Relaxed structures: amorphous Ga17Se52S31

A learned potential made each cell by melting and quenching, and DFT then relaxed it at 0 K.

A cell of the glass, with its volume free (Ga16S30Se50), relaxed in r2SCAN+rVV10:
96
Lattice="13.9079 0 0 0 13.9079 0 0 0 13.9079" pbc="T T T"
Se 5.234 1.436 0.138
Se 1.904 3.918 0.142
Se 7.449 2.225 0.205
S 12.16 2.756 0.24
Se 9.502 12.234 0.516
Se 9.4 9.952 0.921
Ga 1.135 6.05 1.026
Se 2.425 13.588 0.995
S 5.612 5.184 1.226
Se 12.848 8.592 1.439
Se 5.953 12.341 1.377
Se 12.788 6.256 1.819
Se 7.197 3.822 1.916
S 0.755 0.609 2.098
S 10.783 13.079 2.154
Ga 1.417 2.757 2.307
Se 5.719 8.425 2.287
S 5.897 0.056 2.882
S 2.44 6.497 2.932
Se 11.736 11.233 2.944
Ga 4.229 5.022 3.046
Ga 5.787 10.631 3.065
Se 3.602 2.718 3.433
S 13.77 3.836 3.515
S 8.941 7.556 3.753
S 7.973 11.142 3.88
Se 13.412 12.316 4.212
Ga 6.655 7.648 4.302
S 10.865 4.126 4.386
Ga 7.485 13.305 4.393
Se 9.577 0.573 4.472
Ga 0.972 5.545 4.48
S 4.2 11.28 4.504
Se 8.845 4.795 4.683
Se 5.634 5.494 5.002
Se 2.365 13.592 5.158
S 13.214 6.942 5.341
Se 10.127 8.598 5.287
Ga 2.797 2.764 5.779
S 2.919 8.137 5.789
Ga 8.399 10.184 5.908
S 1.154 1.295 6.117
Se 7.828 3.146 6.243
Ga 11.881 5.202 6.181
Ga 4.338 9.808 6.184
S 2.094 4.87 6.37
S 6.258 13.661 6.385
Se 6.565 8.748 6.484
Se 13.084 11.598 6.452
Se 9.473 1.617 6.605
Ga 3.895 6.312 6.596
S 0.834 10.183 6.632
Ga 3.864 13.035 6.907
S 9.91 5.99 7.118
Se 4.68 2.511 7.299
Ga 13.751 8.193 7.268
S 8.964 11.664 7.561
Se 12.831 3.716 7.706
Se 11.532 9.031 8.01
Se 6.986 12.416 8.082
Se 3.928 11.04 8.203
Se 6.965 6.092 8.47
Se 11.996 0.38 8.733
Se 3.861 0.827 8.653
Se 4.667 6.354 8.857
Se 10.524 7.127 8.886
Se 0.951 7.289 9.14
Ga 0.101 5.095 9.24
Se 7.458 3.975 9.407
S 12.826 11.326 9.816
S 13.6 13.27 9.809
S 10.194 0.154 10.027
Se 1.938 3.718 10.008
Se 8.127 9.494 10.771
S 0.705 2.139 10.932
S 12.666 4.813 11.244
Se 0.329 10.367 11.218
Se 10.022 1.819 11.414
S 4.788 3.739 11.512
S 6.718 4.347 11.466
S 3.933 8.874 11.472
S 5.443 11.888 11.54
Se 4.859 1.532 11.736
Se 7.624 11.565 11.802
Se 12.046 6.803 12.024
Se 7.166 7.825 12.09
Se 9.97 5.638 12.61
S 3.525 7.32 12.624
Ga 13.828 3.344 12.702
Se 1.444 13.469 12.779
Se 4.346 10.654 12.947
Se 13.849 11.652 13.141
Se 11.382 0.956 13.215
Se 1.433 7.816 13.341
S 8.616 7.011 13.579
Se 11.368 9.284 13.644

A cell of the glass, with its volume free (Ga18S32Se54), relaxed in r2SCAN+rVV10:
104
Lattice="14.2747 0 0 0 14.2747 0 0 0 14.2747" pbc="T T T"
Ga 3.332 1.777 0.073
Ga 1.599 4.768 0.222
Ga 12.13 4.347 0.271
Ga 7.367 0.233 0.37
S 13.868 0.584 0.471
Se 8.195 6.672 0.748
Se 12.017 6.748 0.781
S 6.809 12.372 0.833
Se 1.459 8.206 0.862
Se 3.442 13.838 0.851
Ga 1.222 13.557 1.598
S 2.203 3.056 1.667
S 1.389 6.274 1.925
Se 0.666 11.282 1.939
S 6.915 1.593 2.129
Ga 0.13 2.096 2.125
Se 6.739 7.884 2.092
Se 4.812 6.497 2.432
Se 12.567 3.513 2.509
S 11.683 13.185 2.562
Se 4.27 11.13 3.042
Se 10.68 9.93 3.186
S 10.098 12.146 3.254
Se 5.625 4.574 3.384
Se 13.291 6.167 3.423
Se 10.068 1.742 3.589
S 9.722 5.421 3.623
Se 8.062 0.53 3.671
Se 0.74 0.429 3.785
Se 2.053 11.019 3.821
Se 4.813 13.287 3.791
Se 13.631 8.377 4.364
Ga 12.946 13.505 4.446
S 11.216 6.426 4.52
Se 8.92 9.38 4.57
Se 9.328 3.613 4.853
Se 1.54 8.151 5.189
Se 1.09 4.775 5.493
Se 5.507 5.044 5.741
S 13.546 11.637 5.672
Se 12.721 2.613 5.998
Se 2.593 1.536 6.052
Se 4.902 13.069 6.132
Se 11.94 0.419 6.341
Se 4.175 9.544 6.405
Se 5.832 2.854 6.519
Se 6.95 12.128 6.538
Se 9.642 9.981 6.742
S 0.664 12.701 6.709
Ga 0.646 2.747 6.869
Se 1.135 6.619 6.927
Se 8.54 6.412 7.029
Se 6.39 9.743 6.977
S 3.981 2.375 7.581
Se 10.317 7.892 7.585
Se 2.656 10.121 8.138
Se 13.84 13.863 8.293
Se 13.285 8.738 8.442
Se 12.445 5.373 8.667
Se 4.561 5.382 9.084
S 0.744 2.772 9.213
Se 7.936 5.739 9.184
S 3.094 13.8 9.299
Se 10.254 3.148 9.383
S 1.598 4.529 9.713
S 6.094 6.876 9.664
Se 3.067 8.389 9.689
S 14.047 10.358 9.718
Se 7.16 11.165 9.786
S 12.365 3.584 9.971
Se 1.106 13.25 10.102
Ga 12.595 7.25 10.245
S 8.136 9.313 10.339
S 9.436 1.462 10.442
Se 4.01 12.093 10.378
Se 5.119 3.593 10.497
Ga 1.207 9.137 11.01
Se 11.076 11.65 10.977
Se 12.692 0.899 11.407
S 10.779 7.493 11.521
S 7.406 12.631 11.463
Ga 2.981 3.885 11.558
S 0.137 7.195 11.718
Ga 10.926 9.616 12.188
S 4.248 13.223 12.233
S 2.247 1.776 12.257
Ga 10.631 1.561 12.493
Ga 7.456 8.947 12.553
Ga 9.406 12.137 12.558
Ga 0.032 1.846 12.848
Se 5.221 9.641 12.838
S 6.352 1.346 12.912
Se 1.765 10.479 12.94
S 7.487 6.711 12.951
Se 13.96 11.532 12.97
S 3.157 5.483 13.103
S 14.013 4.113 13.235
Ga 5.845 11.855 13.193
Se 10.166 3.671 13.452
S 9.16 10.094 13.688
Ga 13.743 7.893 13.831
S 5.32 2.812 13.934
S 12.615 9.95 13.876
Se 9.758 14.076 13.976

A cell of the glass, with its volume free (Ga16S30Se50), relaxed in r2SCAN+rVV10:
96
Lattice="13.9705 0 0 0 13.9705 0 0 0 13.9705" pbc="T T T"
S 3.663 4.683 0.099
S 0.999 7.449 0.107
S 8.542 3.196 0.17
Ga 5.735 13.186 0.305
Se 0.566 10.812 0.624
Se 10.219 13.436 0.744
S 3.738 12.42 1.08
Se 11.252 5.818 1.223
Ga 2.564 0.391 1.523
Se 7.083 4.066 1.593
Ga 5.892 2.012 1.726
S 7.358 9.607 1.793
Se 7.064 13.95 2.094
Se 0.674 6.884 2.238
Se 4.568 7.57 2.289
S 3.832 1.898 2.759
Se 13.373 1.138 2.856
S 5.745 9.481 2.882
Se 9.13 8.612 3.036
Se 10.581 13.223 3.039
Se 1.02 13.513 3.201
Se 1.745 8.659 3.331
Se 9.623 1.404 3.58
Se 0.28 3.18 3.765
Se 12.131 4.108 3.756
Se 4.988 4.582 4.409
S 13.869 9.476 4.378
S 4.43 12.504 4.404
Se 4.133 6.767 4.468
Se 8.017 7.299 4.49
Ga 4.565 0.734 4.672
Se 10.856 2.662 5.223
Se 7.999 12.095 5.246
Ga 8.068 0.5 5.416
S 6.36 1.92 5.371
Se 0.893 10.823 5.728
S 2.844 1.612 6.048
Se 1.636 5.289 6.091
Ga 3.547 3.796 6.231
S 11.962 6.543 6.289
Se 7.513 8.873 6.305
Ga 4.828 11.698 6.446
Se 4.374 9.252 6.534
Se 10.928 13.123 6.512
Se 13.105 13.95 6.53
Se 2.012 9.02 7.1
S 6.967 11.919 7.218
Se 9.556 0.952 7.293
Se 8.932 4.644 7.455
Se 11.584 9.858 7.479
Se 11.255 4.888 7.619
S 12.706 7.958 7.569
Se 6.612 7.236 7.744
S 2.994 12.337 7.691
Ga 3.189 0.608 8.148
S 4.611 4.54 8.124
Se 0.838 5.166 8.28
Se 13.93 13.249 8.64
Se 5.505 0.943 8.756
S 8.195 6.231 8.833
Se 9.846 9.553 9.048
S 1.655 9.447 9.188
Se 1.195 1.151 9.356
Ga 2.864 5.137 9.588
Se 5.403 10.419 9.746
Ga 3.156 11.173 9.724
Ga 5.002 2.978 9.817
Se 11.95 1.099 10.347
S 2.894 3.037 10.767
Se 6.322 13.305 10.823
Se 3.555 6.93 10.878
S 11.002 9.255 10.893
Se 10.998 12.985 10.862
Se 11.637 7.16 11
Se 8.15 0.81 11.087
S 6.369 4.17 11.185
Se 2.387 12.569 11.445
Se 10.817 2.733 11.603
S 7.148 8.136 11.922
Se 9.808 6.021 11.996
Ga 5.676 9.874 12.066
Ga 4.87 5.636 12.402
Se 12.56 12.124 12.437
Ga 7.164 2.455 12.507
Se 7.039 11.834 12.809
Ga 3.154 2.765 13.097
Ga 2.642 11.198 13.345
S 5.239 1.463 13.424
S 6.479 6.914 13.422
Se 3.872 9.189 13.404
S 12.03 2.865 13.524
S 13.71 8.968 13.642
S 1.543 1.398 13.785
S 12.6 4.792 13.781
S 9.737 6.945 13.929
S 12.304 13.697 13.935

A cell of the glass, with its volume free (Ga18S32Se54), relaxed in r2SCAN+rVV10:
104
Lattice="14.2419 0 0 0 14.2419 0 0 0 14.2419" pbc="T T T"
Se 3.129 9.6 0.012
Se 7.719 12.654 0.03
Ga 2.236 3.281 0.121
S 0.085 4.342 0.104
Se 2.523 13.041 0.189
S 12.361 0.422 0.274
Se 12.277 11.012 0.541
Se 6.279 11.021 0.904
S 8.425 1.622 1.068
Se 8.727 6.744 1.319
Se 10.824 5.759 1.411
Se 11.52 13.056 1.458
Se 12.66 7.534 1.588
Ga 4.24 5.785 1.725
Se 10.13 2.698 1.917
S 5.263 7.808 1.864
Ga 14.215 5.576 2.005
Se 2.091 2.031 2.142
Se 5.506 13.79 2.167
S 2.098 5.975 2.781
S 9.228 9.971 3.04
Ga 7.232 11.151 3.143
Se 1.897 9.756 3.191
S 0.353 12.966 3.247
Se 13.1 3.934 3.297
Se 5.097 4.27 3.415
Se 7.907 13.446 3.378
Ga 8.792 7.7 3.508
Ga 2.713 3.827 3.562
Se 2.273 12.002 3.717
Se 4.798 1.035 3.776
Se 9.152 3.529 3.947
Ga 12.463 8.151 3.957
Ga 5.158 8.088 4.093
Ga 11.101 4.892 4.173
S 10.043 13.212 4.649
S 12.458 10.303 4.726
S 10.606 7.089 4.796
Se 5.613 10.462 4.785
S 0.015 7.113 4.89
Ga 10.221 10.821 4.939
S 7.185 7.289 5.059
S 13.69 13.323 5.071
Se 13.706 1.243 5.357
Ga 1.727 8.713 5.361
Se 6.225 0.606 5.642
S 2.078 3.43 5.746
Se 3.636 7.32 5.733
S 1.693 1.453 5.769
S 12.275 4.369 6.246
Ga 7.217 9.293 6.291
Se 5.557 4.043 6.688
S 9.662 13.522 6.688
Ga 13.222 6.451 6.813
S 9.134 10.355 6.795
Se 7.867 4.237 6.945
Ga 13.121 9.852 7.047
S 1.125 9.918 7.15
Se 3.448 13.027 7.156
Se 4.59 0.824 7.33
Se 10.331 1.289 7.31
S 12.022 8.028 7.823
S 11.322 4.262 8.095
S 0.593 5.549 8.114
Se 8.333 2.225 8.153
S 12.062 11.488 8.243
Se 4.687 5.609 8.258
S 6.613 8.81 8.428
Se 4.777 11.614 8.482
Se 13.569 13.075 8.497
Se 8.615 7.829 8.729
S 0.383 2.33 9.124
Se 3.146 8.314 9.211
Ga 13.277 4.135 9.292
Ga 1.187 6.994 9.752
Se 8.218 5.852 9.86
S 4.081 2.787 10.189
S 5.069 4.533 10.163
Se 3.359 11.395 10.365
Se 13.68 8.465 10.518
Ga 1.782 3.117 10.695
S 13.634 13.342 10.656
Se 8.206 13.504 10.912
Se 6.585 1.007 11.002
Se 12.606 1.063 11.11
Se 4.559 7.935 11.067
Se 3.183 13.626 11.099
S 1.806 5.393 11.314
Se 12.238 4.577 11.369
Se 10.248 9.615 11.841
S 10.529 7.42 11.918
Se 7.742 2.81 11.953
Se 8.53 6.544 12.131
S 7.353 11.955 12.161
Ga 14.051 5.578 12.464
Se 1.623 1.777 12.621
Se 11.018 0.465 12.708
Se 13.805 7.993 12.799
Se 3.014 7.768 12.869
S 4.198 13.548 13.027
Se 1.533 11.218 13.429
Se 4.143 4.656 13.894
Se 10.219 10.067 14.138
Se 7.013 2.926 14.189

A cell of the glass, with its volume free (Ga16S30Se50), relaxed in r2SCAN+rVV10:
96
Lattice="13.8425 0 0 0 13.8425 0 0 0 13.8425" pbc="T T T"
Se 9.589 9.27 0.047
S 12.652 1.393 0.06
Se 9.286 1.435 0.249
Se 3.83 0.867 0.458
Se 5.84 9.769 0.63
Se 0.487 2.63 0.706
S 11.05 2.544 0.801
Se 7.962 10.632 1.112
Se 9.34 5.279 1.198
S 7.669 6.718 1.22
Se 5.295 4.15 1.312
Se 2.072 6.874 1.401
Se 2.233 10.422 1.517
Se 13.703 10.545 1.584
Se 5.818 0.783 1.728
S 2.294 0.045 1.797
S 11.079 6.277 2.157
S 1.305 1.676 2.532
Se 6.067 5.996 2.554
S 10.703 11.625 2.685
Se 10.857 13.819 3.08
Se 5.235 1.828 3.744
Ga 11.972 5.02 3.831
Se 7.184 12.462 3.782
S 12.401 2.813 3.894
Ga 13.606 10.402 3.948
Se 9.076 2.214 4.061
S 0.161 5.903 4.195
S 6.125 9.158 4.259
Ga 9.163 11.224 4.307
Se 8.345 8.866 4.541
S 0.012 12.599 4.582
Ga 7.228 0.837 4.798
S 11.951 9.008 4.85
S 1.565 9.301 4.857
Se 8.215 4.174 5.124
S 3.865 12.052 5.126
Ga 11.769 13.337 5.245
S 3.541 6.321 5.421
Ga 13.82 7.714 5.465
Ga 5.904 11.229 5.493
Se 2.392 1.348 5.902
Se 10.35 5.325 5.879
Ga 5.16 7.762 5.989
Ga 12.96 2.835 6.053
Ga 2.703 10.636 6.43
Se 10.108 12.009 6.4
Ga 0.769 13.501 6.569
Se 1.395 3.298 6.721
Ga 11.344 9.962 6.902
S 12.601 0.733 7.042
Se 7.283 0.789 7.129
S 6.866 6.866 7.101
Ga 8.037 8.79 7.14
Ga 7.182 3.156 7.285
Se 4.809 3.811 7.286
S 11.432 4.11 7.289
Ga 2.739 6.984 7.438
S 3.899 9.052 7.548
Se 6.974 10.902 7.564
Se 0.302 6.877 7.7
S 10.102 8.447 7.968
S 1.783 12.096 8.047
S 13.062 10.683 8.117
Se 3.73 0.179 8.33
Se 4.102 2.489 9.047
Ga 13.709 8.802 9.18
S 8.172 3.626 9.302
Se 9.18 5.575 9.436
S 10.262 0.251 9.524
Se 3.636 6.061 9.483
Se 6.767 0.593 10.23
S 1.809 9.198 10.297
Se 7.566 8.766 10.376
Se 11.902 7.997 10.604
Se 8.621 13.109 10.649
Se 11.319 3.357 10.664
Se 3.621 13.629 10.73
Se 2.064 7.088 10.936
Se 5.293 8.954 10.928
Se 11.686 0.978 11.031
Se 8.313 6.711 11.294
S 1.517 0.18 11.39
S 13.198 4.218 11.393
Se 13.54 11.012 11.761
S 10.025 10.527 12.138
Se 6.359 1.92 12.204
Se 5.297 10.76 12.398
Se 8.333 3.024 12.515
Se 13.045 7.643 12.614
S 1.091 12.473 12.642
Se 11.519 12.02 12.684
Se 12.469 5.406 13.144
Se 4.409 5.111 13.229
S 2.259 5.277 13.788
Se 2.623 8.746 13.827

A cell of the glass, with its volume free (Ga18S32Se54), relaxed in r2SCAN+rVV10:
104
Lattice="14.0623 0 0 0 14.0623 0 0 0 14.0623" pbc="T T T"
Se 2.412 9.297 0.06
S 2.301 3.115 0.618
Se 4.476 2.814 0.683
Se 5.731 12.228 0.693
Se 7.84 1.14 1.115
Ga 13.2 8.573 1.133
S 13.389 4.754 1.232
Se 9.818 4.825 1.334
Se 3.278 7.49 1.329
Se 6.567 10.13 1.346
Se 1.903 13.909 1.342
S 6.233 5.87 1.545
Se 0.879 10.256 1.534
Ga 10.693 10.804 1.821
Se 11.94 0.112 1.976
S 1.475 1.906 2.056
Se 0.25 6.593 2.125
S 11.335 8.753 2.381
Ga 9.527 0.192 2.516
Se 11.765 4.029 2.486
Se 5.21 4.135 2.473
S 12.461 12.158 2.525
Se 8.861 11.982 3.046
Se 3.217 12.95 3.046
S 4.007 8.476 3.087
Ga 5.99 7.168 3.419
Se 8.024 8.461 3.547
Se 7.952 3.057 3.921
S 9.178 6.601 3.924
S 9.696 1.774 4.187
Se 2.398 4.96 4.391
Se 1.463 12.197 4.428
Se 4.358 1.815 4.582
Se 13.751 8.474 4.827
Se 5.937 11.13 4.99
Se 0.17 4.292 5.115
S 5.726 6.033 5.324
Se 1.888 9.037 5.396
Ga 9.228 11.984 5.441
Se 6.499 1.965 5.482
Se 12.314 11.472 5.566
S 3.147 3.289 5.684
S 11.163 13.359 5.882
Se 10.447 9.983 6.017
Ga 13.499 6.384 6.076
Ga 9.308 6.676 6.179
Se 1.195 13.785 6.165
Se 12.065 2.838 6.377
Se 7.158 12.541 6.45
Se 4.739 9.78 6.518
Se 2.682 7.078 6.554
Ga 6.133 7.784 6.7
S 8.611 4.634 7.1
Se 8.341 8.518 7.285
Se 11.503 6.597 7.375
S 9.078 1.369 7.833
Ga 10.788 4.27 7.812
S 1.075 6.426 7.77
Se 1.852 12.667 8.098
Ga 10.658 13.899 8.208
Ga 13.179 2.496 8.471
S 1.353 2.73 8.46
Se 14.047 9.39 8.514
Se 5.42 6.484 8.708
Se 13.884 11.682 8.887
Ga 7.514 5.277 9.055
Se 9.57 11.98 9.134
S 3.274 9.356 9.322
S 12.498 0.454 9.441
Se 6.394 3.138 9.513
Ga 7.962 1.197 9.81
S 11.868 3.88 9.856
Se 4.562 0.02 9.968
S 6.838 9.749 10.032
S 6.644 13.403 10.001
Se 1.419 8.589 10.218
S 9.119 6.149 10.327
Ga 5.102 8.308 10.323
S 11.199 11.036 10.292
Se 10.424 8.966 10.383
Se 1.962 2.9 10.566
Ga 11.402 1.866 10.998
Se 2.362 5.184 10.988
S 5.646 3.943 11.509
S 1.536 11.825 11.67
Se 9.281 1.29 11.763
S 7.251 10.47 11.91
Se 12.923 6.811 11.98
Se 3.875 0.178 12.196
Ga 8.614 5.699 12.441
S 0.379 0.742 12.5
Se 4.856 7.443 12.502
Ga 9.43 9.48 12.5
Se 0.847 5.699 12.686
S 3.279 12.147 12.715
Se 13.861 12.609 12.75
S 7.124 4.005 12.864
S 13.076 8.787 12.911
Se 12.703 1.927 13.047
S 10.49 4.609 13.342
Ga 6.557 8.794 13.404
Se 10.368 11.372 13.607
S 8.599 7.667 13.743
Se 7.466 13.437 13.694
